Relaxed structures from a DFT study of a free-standing (100) film of 6 cation layers cut from polar orthorhombic (Pca21) ZrO2; polar axis c, 1×2 cell, bare

They can include metastable forms, forms that only their symmetry keeps from distorting, and reference structures, such as a clean host or a free molecule. Many lattices were held, and may come from another functional. Learned potentials proposed many of the starting structures, and made any amorphous part.

A film (48 O and 24 Zr atoms), relaxed in r2SCAN+rVV10:
72
Lattice="5.0622 0 0 0 10.1693 0 0 0 29.3" pbc="T T F"
O 2.506 2.568 6.989
O 2.506 7.653 6.989
O 0.021 0.163 7.142
O 0.021 5.248 7.142
Zr 1.308 3.85 7.923
Zr 1.308 8.935 7.923
Zr 3.771 1.361 8.064
Zr 3.771 6.445 8.064
O 4.886 2.88 8.801
O 4.886 7.964 8.801
O 2.453 0.045 9.008
O 2.453 5.13 9.008
O 2.446 2.598 9.598
O 2.446 7.683 9.598
O 4.864 0.403 9.86
O 4.864 5.487 9.86
Zr 3.755 3.864 10.535
Zr 3.755 8.948 10.535
Zr 1.33 1.335 10.792
Zr 1.33 6.42 10.792
O 0.284 3.02 11.45
O 0.284 8.105 11.45
O 2.682 0.059 11.778
O 2.682 5.144 11.778
O 2.691 2.606 12.196
O 2.691 7.69 12.196
O 0.29 0.5 12.551
O 0.29 5.585 12.551
Zr 1.349 3.864 13.182
Zr 1.349 8.949 13.182
Zr 3.744 1.329 13.464
Zr 3.744 6.413 13.464
O 4.787 3.059 14.089
O 4.787 8.144 14.089
O 2.392 0.065 14.466
O 2.392 5.15 14.466
O 2.392 2.608 14.833
O 2.392 7.692 14.833
O 4.788 0.516 15.211
O 4.788 5.601 15.211
Zr 3.744 3.871 15.835
Zr 3.744 8.955 15.835
Zr 1.349 1.321 16.118
Zr 1.349 6.406 16.118
O 0.29 3.042 16.749
O 0.29 8.127 16.749
O 2.692 0.063 17.104
O 2.692 5.147 17.104
O 2.683 2.6 17.522
O 2.683 7.685 17.522
O 0.285 0.477 17.85
O 0.285 5.562 17.85
Zr 1.331 3.877 18.508
Zr 1.331 8.961 18.508
Zr 3.756 1.32 18.765
Zr 3.756 6.405 18.765
O 4.865 2.944 19.439
O 4.865 8.028 19.439
O 2.447 0.053 19.702
O 2.447 5.138 19.702
O 2.455 2.585 20.292
O 2.455 7.669 20.292
O 4.888 0.336 20.499
O 4.888 5.42 20.499
Zr 3.774 3.9 21.235
Zr 3.774 8.985 21.235
Zr 1.311 1.305 21.377
Zr 1.311 6.39 21.377
O 0.024 2.704 22.158
O 0.024 7.788 22.158
O 2.51 0.023 22.311
O 2.51 5.108 22.311

A film (48 O and 24 Zr atoms), relaxed in r2SCAN+rVV10:
72
Lattice="5.0622 0 0 0 10.1693 0 0 0 29.4" pbc="T T F"
O 2.707 0.043 6.989
O 2.177 2.843 7.133
O 0.07 5.403 7.134
O 2.515 7.229 7.077
Zr 1.759 8.785 7.975
Zr 3.184 1.524 8.223
Zr 1.113 4.099 8.17
Zr 3.939 6.504 8.214
O 4.923 8.285 8.55
O 4.587 3.018 8.76
O 2.528 5.221 9.254
O 2.175 0.091 9.477
O 2.201 2.67 9.732
O 2.629 7.751 9.681
O 4.64 0.652 9.931
O 5.027 5.453 9.902
Zr 3.719 3.836 10.57
Zr 3.813 9.134 10.673
Zr 1.484 6.419 10.902
Zr 1.247 1.282 10.977
O 0.368 8.151 11.403
O 0.223 3.057 11.559
O 2.773 5.122 11.932
O 2.657 0.039 12.031
O 2.62 2.569 12.292
O 2.717 7.655 12.296
O 0.187 0.41 12.617
O 0.37 5.659 12.641
Zr 1.307 3.86 13.272
Zr 1.348 8.882 13.273
Zr 3.662 1.293 13.592
Zr 3.748 6.359 13.568
O 4.749 3.04 14.172
O 4.757 8.127 14.158
O 2.308 0.02 14.611
O 2.379 5.104 14.589
O 2.357 2.561 14.936
O 2.38 7.641 14.92
O 4.722 0.506 15.317
O 4.782 5.556 15.301
Zr 3.718 3.821 15.928
Zr 3.72 8.914 15.93
Zr 1.316 1.269 16.23
Zr 1.345 6.355 16.216
O 0.269 3.008 16.844
O 0.28 8.094 16.824
O 2.672 0.012 17.22
O 2.687 5.1 17.213
O 2.653 2.549 17.621
O 2.666 7.635 17.611
O 0.279 5.531 17.95
O 0.263 0.433 17.954
Zr 1.306 3.83 18.607
Zr 1.312 8.909 18.601
Zr 3.725 1.27 18.866
Zr 3.735 6.353 18.862
O 4.832 2.905 19.529
O 4.831 7.994 19.522
O 2.413 0.005 19.807
O 2.425 5.088 19.805
O 2.427 2.535 20.391
O 2.426 7.62 20.381
O 4.854 0.298 20.602
O 4.866 5.376 20.593
Zr 3.751 3.853 21.328
Zr 3.747 8.937 21.327
Zr 1.288 1.253 21.479
Zr 1.292 6.338 21.475
O 0.001 7.741 22.245
O 0.003 2.66 22.251
O 2.491 5.061 22.41
O 2.484 10.138 22.411

A film (48 O and 24 Zr atoms), relaxed in r2SCAN+rVV10:
72
Lattice="5.0622 0 0 0 10.1693 0 0 0 29.5" pbc="T T F"
O 2.681 0.008 6.988
O 2.162 2.807 7.131
O 0.056 5.366 7.137
O 2.5 7.194 7.076
Zr 1.74 8.748 7.976
Zr 3.168 1.487 8.222
Zr 1.098 4.059 8.173
Zr 3.921 6.464 8.214
O 4.903 8.248 8.559
O 4.57 2.981 8.761
O 2.515 5.18 9.255
O 2.167 0.049 9.479
O 2.183 2.631 9.726
O 2.61 7.71 9.676
O 4.63 0.616 9.942
O 5.012 5.42 9.905
Zr 3.702 3.796 10.572
Zr 3.803 9.087 10.665
Zr 1.469 6.385 10.905
Zr 1.241 1.243 10.98
O 0.372 8.136 11.409
O 0.218 3.027 11.557
O 2.759 5.089 11.934
O 2.666 0.007 12.034
O 2.622 2.539 12.273
O 2.727 7.627 12.284
O 0.205 0.403 12.649
O 0.362 5.638 12.644
Zr 1.296 3.825 13.263
Zr 1.363 8.853 13.275
Zr 3.661 1.275 13.593
Zr 3.74 6.332 13.577
O 4.704 3.052 14.17
O 4.77 8.102 14.171
O 2.358 5.083 14.588
O 2.321 10.16 14.62
O 2.291 2.541 14.889
O 2.386 7.619 14.901
O 4.717 0.507 15.344
O 4.76 5.562 15.322
Zr 3.655 3.81 15.905
Zr 3.744 8.885 15.927
Zr 1.333 1.225 16.237
Zr 1.321 6.375 16.231
O 0.374 8.189 16.842
O 0.184 2.938 16.88
O 2.718 0.004 17.219
O 2.633 5.089 17.222
O 2.649 2.555 17.468
O 2.771 7.639 17.563
O 0.231 5.585 17.943
O 0.362 0.501 18.098
Zr 1.24 3.799 18.525
Zr 1.481 8.934 18.598
Zr 3.801 1.477 18.829
Zr 3.716 6.349 18.93
O 4.632 3.168 19.567
O 5.021 7.972 19.594
O 2.618 0.095 19.825
O 2.196 5.184 19.773
O 2.169 2.603 20.023
O 2.524 7.734 20.243
O 4.584 5.532 20.739
O 4.914 0.632 20.95
Zr 3.18 4.038 21.277
Zr 1.111 6.612 21.328
Zr 3.934 9.018 21.287
Zr 1.75 1.129 21.527
O 2.179 5.362 22.368
O 0.067 7.917 22.363
O 2.51 9.743 22.424
O 2.696 2.559 22.512
